Computed properties of MgGe2O5 (C2/c)

The starting structure is a guess, made by putting other elements into another crystal's structure, and relaxing or resizing it with learned potentials.

Method
The geometry is from HSE06 (VASP, 520 eV cutoff) under symmetry constraints. Values from r2SCAN (VASP) and the machine-learned potential MACE-MPA-0 follow a separate relaxation.

Computing times, on virtual CPUs of a shared Intel Xeon server
Method | k-points | One run
HSE06 (VASP) | 3×3×3 | 10 min on 16 CPUs
r2SCAN (VASP) | 6×6×5 | 4.1 min on 8 CPUs
ωB97X (VASP) | 3×3×3 | 7.2 min on 16 CPUs
HSE06+BSE (VASP) | 5×5×4 | 21 min on 16 CPUs
MACE-MPA-0 | n/a | under 1 s on 1 CPU
One run is the wall time to compute the 16-atom cell from scratch, at fixed geometry with those k-points, plus any analysis of its bands, orbitals and charges, which differs between methods. Semilocal runs correct the energies, forces and stresses of HSE06 (VASP) for a coarse k-mesh, and a single run's time leaves them out. The time of a method with +BSE in its name includes its semilocal bands and screening, but not the run whose gap it borrows.

The HSE06 k-mesh is coarse, which can put its gap about 0.05 eV off.

Structure
The crystal is monoclinic (C2/c). Its primitive cell in POSCAR format:
MgGe2O5
1.0
3.5887 -4.081 -0.0391
3.5887 4.081 -0.0391
-3.2729 0 6.1508
O Mg Ge
10 2 4
Direct
0.9367 0.0633 0.75
0.0633 0.9367 0.25
0.7717 0.2405 0.0442
0.2283 0.7595 0.9558
0.7595 0.2283 0.4558
0.2405 0.7717 0.5442
0.6961 0.7019 0.3523
0.3039 0.2981 0.6477
0.2981 0.3039 0.1477
0.7019 0.6961 0.8523
0.6963 0.3037 0.75
0.3037 0.6963 0.25
0 0 0.5
0 0 0
0.352 0.648 0.75
0.648 0.352 0.25

Properties
Method | Band gap (eV) | Formation energy (eV/atom) | Volume per atom (Å³) | Harmonic-mean electron mass (m_e)
HSE06 | 4.46 | −2.042 | 11.20 | n/a
r2SCAN | 3.09 | −2.148 | 11.24 | 0.321
MACE-MPA-0 | n/a | −2.072 | 11.63 | n/a

In HSE06 the gap is indirect; the conduction edge is mainly Ge s and O s. ωB97X typically makes a semiconductor's gap 4.2 eV too wide. The hybrid ωB97X in the program VASP disagrees on the band gap, giving 9.59 eV. Excitons were added by the Bethe-Salpeter equation (HSE06+BSE, in VASP), on r2SCAN bands moved rigidly to the gap of HSE06. The equation's k-mesh and limited bands can put its refractive index 5% off, or 10% near the absorption edge. HSE06's gap is often 1 to 3 eV too narrow in a wide-gap crystal, and about 1 eV in a thin film, which puts the excitons too low by as much, and an index up to 15% too high. In HSE06+BSE, the mean refractive index at 589 nm is 1.83.

Stability
At 0 K, MACE-MPA-0 finds it unstable, with imaginary vibration at the zone centre (down to 55i cm⁻¹).